Relaxed surfaces of RhNi4In2SbO12 (R3)

Miller indices refer to the conventional cell with roughly a = 5.2 Å, c = 27.3 Å. A slab's termination, or an adsorbate's site, needn't be the most stable one. Unless it was free, the lattice is the bulk crystal's, which may come from another functional.

A (0001) slab (2 In, 4 Ni, 12 O, 1 Rh and 1 Sb atoms, net moment 8 μB), relaxed in RPBE with the first 10 atoms held:
20
Lattice="5.3143 0 0 -2.6571 4.6023 0 0 0 23.2057" pbc="T T F"
Ni 0 0 6.47
O 3.488 0.04 6.746
O 0.948 1.562 6.746
O 3.536 3 6.746
Rh 2.657 1.534 7.761
In 0 3.068 8.125
O 1.798 0.263 9.106
O 4.188 1.425 9.106
O 1.986 2.914 9.106
Ni 0 0 9.98
Ni 2.657 1.534 10.485
O 0.783 1.509 11.444
O -1.742 3.169 11.444
O 0.958 4.526 11.444
Sb 0 3.068 12.481
In 0 0 12.909
O -0.834 1.726 13.813
O 1.579 3.017 13.813
O -0.745 4.461 13.813
Ni 2.657 1.534 14.193

A (0001) slab (2 In, 4 Ni, 12 O, 1 Rh and 1 Sb atoms, net moment 7.9 μB), relaxed in RPBE with the first 10 atoms held:
20
Lattice="5.3143 0 0 -2.6571 4.6023 0 0 0 23.2057" pbc="T T F"
Ni 2.657 1.534 6.522
O -0.841 1.743 6.907
O 1.568 3.003 6.907
O -0.727 4.459 6.907
In 0 0 7.764
Sb 0 3.068 8.263
O 0.766 1.466 9.271
O -1.771 3.207 9.271
O 1.005 4.533 9.271
Ni 2.657 1.534 10.226
Ni 0 0 10.747
O 1.835 0.201 11.593
O 4.222 1.489 11.593
O 1.914 2.912 11.593
In 0 3.068 12.633
Rh 2.657 1.534 12.913
O 3.495 0.062 13.96
O 0.963 1.545 13.96
O 3.513 2.996 13.96
Ni 0 0 14.244

A (0001) slab with O added as an adsorbate (6 In, 12 Ni, 37 O, 3 Rh and 3 Sb atoms, net moment 22.4 μB), relaxed in RPBE with the first 30 atoms held:
61
Lattice="0 9.2046 0 -7.9714 4.6023 0 0 0 23.2057" pbc="T T F"
Ni 0 0 6.47
Ni -2.657 4.602 6.47
Ni -5.314 9.205 6.47
O -1.778 3 6.746
O -4.484 4.642 6.746
O -7.023 6.164 6.746
O -1.709 6.164 6.746
O -4.436 7.603 6.746
O -7.141 9.245 6.746
O -1.827 9.245 6.746
O -4.366 10.767 6.746
O -7.093 12.205 6.746
Rh -2.657 1.534 7.761
Rh -5.314 6.136 7.761
Rh 0 6.136 7.761
In -5.314 3.068 8.125
In 0 3.068 8.125
In -2.657 7.67 8.125
O -1.127 1.425 9.106
O -3.328 2.914 9.106
O -6.174 4.865 9.106
O -0.86 4.865 9.106
O -3.784 6.027 9.106
O -5.985 7.516 9.106
O -0.671 7.516 9.106
O -3.517 9.468 9.106
O -6.441 10.63 9.106
Ni 0 0 9.98
Ni -2.657 4.602 9.98
Ni -5.314 9.205 9.98
Ni -2.69 1.553 10.386
Ni -7.932 10.732 10.391
Ni -5.319 6.22 10.454
O -7.124 6.198 11.255
O -4.312 4.699 11.384
O -6.937 9.168 11.407
O -1.77 3.21 11.532
O -4.373 7.896 11.478
O -7.18 12.302 11.494
O -1.855 9.43 11.574
O -4.462 10.875 11.555
O -1.665 6.355 11.771
Sb -7.878 7.623 12.449
Sb -5.358 3.314 12.459
Sb -2.709 7.917 12.664
Ni -0.035 6.431 12.823
Ni -2.676 1.702 12.875
In -5.374 9.369 13.046
In -2.618 4.761 13.133
O -6.134 4.79 13.524
O -0.553 4.731 13.602
O -3.788 3.143 13.74
O -6.351 11.153 13.683
O -0.946 1.912 13.774
O -6.334 7.673 13.793
O -3.606 6.486 13.878
O -1.072 7.774 13.925
O -3.432 9.344 13.873
In -0.009 0.209 14.64
Ni -5.402 6.182 14.58
O -6.562 5.735 15.851

A (0001) slab (6 In, 12 Ni, 36 O, 3 Rh and 3 Sb atoms, net moment 25.3 μB), relaxed in RPBE with the first 30 atoms held:
60
Lattice="0 9.2046 0 -7.9714 4.6023 0 0 0 23.2057" pbc="T T F"
Ni 0 0 6.47
Ni -2.657 4.602 6.47
Ni -5.314 9.205 6.47
O -1.778 3 6.746
O -4.484 4.642 6.746
O -7.023 6.164 6.746
O -1.709 6.164 6.746
O -4.436 7.603 6.746
O -7.141 9.245 6.746
O -1.827 9.245 6.746
O -4.366 10.767 6.746
O -7.093 12.205 6.746
Rh -2.657 1.534 7.761
Rh -5.314 6.136 7.761
Rh 0 6.136 7.761
In -5.314 3.068 8.125
In 0 3.068 8.125
In -2.657 7.67 8.125
O -1.127 1.425 9.106
O -3.328 2.914 9.106
O -6.174 4.865 9.106
O -0.86 4.865 9.106
O -3.784 6.027 9.106
O -5.985 7.516 9.106
O -0.671 7.516 9.106
O -3.517 9.468 9.106
O -6.441 10.63 9.106
Ni 0 0 9.98
Ni -2.657 4.602 9.98
Ni -5.314 9.205 9.98
Ni -2.661 1.553 10.414
Ni -7.957 10.733 10.387
Ni -5.306 6.163 10.528
O -7.183 6.119 11.519
O -6.95 9.165 11.464
O -1.772 3.212 11.551
O -4.335 4.617 11.553
O -4.361 7.801 11.561
O -4.443 10.822 11.639
O -1.767 9.29 11.65
O -7.14 12.341 11.685
O -1.645 6.24 11.758
Sb -7.927 7.718 12.519
Sb -5.288 3.204 12.642
Sb -2.696 7.785 12.703
Ni -2.677 1.629 12.935
Ni -0.011 6.315 12.862
In -2.625 4.666 13.143
In -5.327 9.281 13.072
In -0.012 0.146 13.172
O -0.581 4.701 13.698
O -0.924 1.917 13.82
O -6.332 11.018 13.763
O -3.72 3.041 13.884
O -6.391 7.663 13.892
O -1.048 7.68 13.889
O -3.401 9.231 13.896
O -6.045 4.566 13.967
O -3.479 6.395 13.992
Ni -5.299 6.236 14.394

A (0001) slab with O2H added as an adsorbate (1 H, 6 In, 12 Ni, 38 O, 3 Rh and 3 Sb atoms, net moment 19.9 μB), relaxed in RPBE with the first 30 atoms held:
63
Lattice="0 9.2046 0 -7.9714 4.6023 0 0 0 23.2057" pbc="T T F"
Ni 0 0 6.47
Ni -2.657 4.602 6.47
Ni -5.314 9.205 6.47
O -1.778 3 6.746
O -4.484 4.642 6.746
O -7.023 6.164 6.746
O -1.709 6.164 6.746
O -4.436 7.603 6.746
O -7.141 9.245 6.746
O -1.827 9.245 6.746
O -4.366 10.767 6.746
O -7.093 12.205 6.746
Rh -2.657 1.534 7.761
Rh -5.314 6.136 7.761
Rh 0 6.136 7.761
In -5.314 3.068 8.125
In 0 3.068 8.125
In -2.657 7.67 8.125
O -1.127 1.425 9.106
O -3.328 2.914 9.106
O -6.174 4.865 9.106
O -0.86 4.865 9.106
O -3.784 6.027 9.106
O -5.985 7.516 9.106
O -0.671 7.516 9.106
O -3.517 9.468 9.106
O -6.441 10.63 9.106
Ni 0 0 9.98
Ni -2.657 4.602 9.98
Ni -5.314 9.205 9.98
Ni -2.67 1.555 10.389
Ni -0.008 6.137 10.408
Ni -5.338 6.139 10.53
O -1.815 3.182 11.451
O -4.396 4.532 11.523
O -7.276 6.068 11.492
O -1.878 6.188 11.627
O -4.5 7.784 11.569
O -7.045 9.185 11.565
O -7.149 12.375 11.595
O -4.397 10.732 11.701
O -1.964 9.354 11.757
Sb -0.073 3.04 12.507
Sb -5.357 3.14 12.626
Sb -2.828 7.68 12.694
Ni -0.095 6.189 12.899
Ni -2.803 10.707 12.89
In -0.047 0.044 13.145
In -2.717 4.611 13.058
In -5.459 9.182 13.204
O -1.118 1.767 13.747
O -0.735 4.521 13.725
O -3.698 2.895 13.813
O -1.143 7.593 13.819
O -6.311 11.005 13.79
O -6.046 4.569 13.918
O -6.541 7.512 13.903
O -3.502 9.123 13.934
O -3.617 6.284 13.961
Ni -5.406 6.198 14.686
O -5.119 7.308 16.092
H -3.379 6.787 16.591
O -4.273 6.463 16.849

A (0001) slab with O2H added as an adsorbate (1 H, 6 In, 12 Ni, 38 O, 3 Rh and 3 Sb atoms, net moment 19.9 μB), relaxed in RPBE with the first 30 atoms held:
63
Lattice="0 9.2046 0 -7.9714 4.6023 0 0 0 23.2057" pbc="T T F"
Ni 0 0 6.47
Ni -2.657 4.602 6.47
Ni -5.314 9.205 6.47
O -1.778 3 6.746
O -4.484 4.642 6.746
O -7.023 6.164 6.746
O -1.709 6.164 6.746
O -4.436 7.603 6.746
O -7.141 9.245 6.746
O -1.827 9.245 6.746
O -4.366 10.767 6.746
O -7.093 12.205 6.746
Rh -2.657 1.534 7.761
Rh -5.314 6.136 7.761
Rh 0 6.136 7.761
In -5.314 3.068 8.125
In 0 3.068 8.125
In -2.657 7.67 8.125
O -1.127 1.425 9.106
O -3.328 2.914 9.106
O -6.174 4.865 9.106
O -0.86 4.865 9.106
O -3.784 6.027 9.106
O -5.985 7.516 9.106
O -0.671 7.516 9.106
O -3.517 9.468 9.106
O -6.441 10.63 9.106
Ni 0 0 9.98
Ni -2.657 4.602 9.98
Ni -5.314 9.205 9.98
Ni -2.666 1.555 10.388
Ni -0.013 6.136 10.406
Ni -5.344 6.136 10.529
O -1.825 3.166 11.471
O -4.41 4.529 11.53
O -7.276 6.054 11.517
O -4.494 7.795 11.522
O -1.898 6.17 11.62
O -7.073 9.177 11.553
O -7.164 12.363 11.596
O -4.398 10.731 11.675
O -1.957 9.352 11.759
Sb -0.076 3.032 12.525
Sb -5.365 3.122 12.613
Sb -2.837 7.675 12.681
Ni -0.104 6.173 12.895
Ni -2.798 10.707 12.888
In -2.739 4.623 13.079
In -5.447 9.176 13.133
In -0.063 9.233 13.185
O -0.753 4.515 13.737
O -1.118 1.764 13.766
O -3.706 2.887 13.807
O -1.166 7.564 13.813
O -6.313 10.973 13.766
O -3.713 6.308 13.917
O -6.501 7.527 13.885
O -3.51 9.121 13.918
O -6.08 4.47 13.959
Ni -5.448 6.112 14.698
O -6.549 5.871 16.124
H -7.04 7.642 16.54
O -6.28 7.078 16.812

A (0001) slab with O2H added as an adsorbate (1 H, 6 In, 12 Ni, 38 O, 3 Rh and 3 Sb atoms, net moment 24.2 μB), relaxed in RPBE with the first 30 atoms held:
63
Lattice="0 9.2046 0 -7.9714 4.6023 0 0 0 23.2057" pbc="T T F"
Ni 0 0 6.47
Ni -2.657 4.602 6.47
Ni -5.314 9.205 6.47
O -1.778 3 6.746
O -4.484 4.642 6.746
O -7.023 6.164 6.746
O -1.709 6.164 6.746
O -4.436 7.603 6.746
O -7.141 9.245 6.746
O -1.827 9.245 6.746
O -4.366 10.767 6.746
O -7.093 12.205 6.746
Rh -2.657 1.534 7.761
Rh -5.314 6.136 7.761
Rh 0 6.136 7.761
In -5.314 3.068 8.125
In 0 3.068 8.125
In -2.657 7.67 8.125
O -1.127 1.425 9.106
O -3.328 2.914 9.106
O -6.174 4.865 9.106
O -0.86 4.865 9.106
O -3.784 6.027 9.106
O -5.985 7.516 9.106
O -0.671 7.516 9.106
O -3.517 9.468 9.106
O -6.441 10.63 9.106
Ni 0 0 9.98
Ni -2.657 4.602 9.98
Ni -5.314 9.205 9.98
Ni -2.664 1.555 10.391
Ni -0.012 6.138 10.405
Ni -5.342 6.138 10.531
O -1.821 3.173 11.477
O -4.403 4.533 11.533
O -7.275 6.057 11.521
O -4.49 7.799 11.53
O -1.902 6.184 11.628
O -7.071 9.168 11.552
O -7.15 12.372 11.596
O -4.393 10.736 11.681
O -1.954 9.354 11.769
Sb -0.073 3.034 12.527
Sb -5.358 3.128 12.615
Sb -2.836 7.682 12.692
Ni -0.101 6.179 12.888
Ni -2.794 10.713 12.894
In -2.733 4.629 13.083
In -5.445 9.182 13.131
In -0.059 9.236 13.188
O -0.746 4.521 13.742
O -1.113 1.769 13.772
O -3.702 2.893 13.812
O -1.159 7.567 13.82
O -6.313 10.977 13.765
O -3.708 6.312 13.93
O -6.498 7.534 13.886
O -3.51 9.126 13.929
O -6.074 4.475 13.958
Ni -5.45 6.119 14.697
O -6.6 5.883 16.088
H -7.138 7.647 16.472
O -6.39 7.091 16.789

A (0001) slab (6 In, 12 Ni, 36 O, 3 Rh and 3 Sb atoms, net moment 25.3 μB), relaxed in RPBE with the first 30 atoms held:
60
Lattice="0 9.2046 0 -7.9714 4.6023 0 0 0 23.2057" pbc="T T F"
Ni 0 0 6.47
Ni -2.657 4.602 6.47
Ni -5.314 9.205 6.47
O -1.778 3 6.746
O -4.484 4.642 6.746
O -7.023 6.164 6.746
O -1.709 6.164 6.746
O -4.436 7.603 6.746
O -7.141 9.245 6.746
O -1.827 9.245 6.746
O -4.366 10.767 6.746
O -7.093 12.205 6.746
Rh -2.657 1.534 7.761
Rh -5.314 6.136 7.761
Rh 0 6.136 7.761
In -5.314 3.068 8.125
In 0 3.068 8.125
In -2.657 7.67 8.125
O -1.127 1.425 9.106
O -3.328 2.914 9.106
O -6.174 4.865 9.106
O -0.86 4.865 9.106
O -3.784 6.027 9.106
O -5.985 7.516 9.106
O -0.671 7.516 9.106
O -3.517 9.468 9.106
O -6.441 10.63 9.106
Ni 0 0 9.98
Ni -2.657 4.602 9.98
Ni -5.314 9.205 9.98
Ni -2.669 1.554 10.393
Ni -0.008 6.136 10.404
Ni -5.339 6.133 10.533
O -1.821 3.172 11.47
O -7.269 6.062 11.53
O -4.422 4.532 11.578
O -1.892 6.181 11.63
O -4.491 7.763 11.587
O -7.053 9.153 11.557
O -7.142 12.364 11.602
O -4.403 10.727 11.698
O -1.962 9.348 11.769
Sb -0.079 3.039 12.527
Sb -5.371 3.112 12.646
Sb -2.812 7.674 12.707
Ni -0.1 6.173 12.89
Ni -2.802 10.702 12.903
In -2.724 4.601 13.076
In -5.449 9.169 13.16
In -0.061 9.239 13.154
O -0.744 4.517 13.736
O -1.114 1.762 13.769
O -3.709 2.881 13.83
O -1.133 7.576 13.822
O -6.321 10.96 13.788
O -6.542 7.53 13.941
O -3.51 9.107 13.944
O -6.102 4.461 14.003
O -3.576 6.297 14.014
Ni -5.39 6.147 14.428
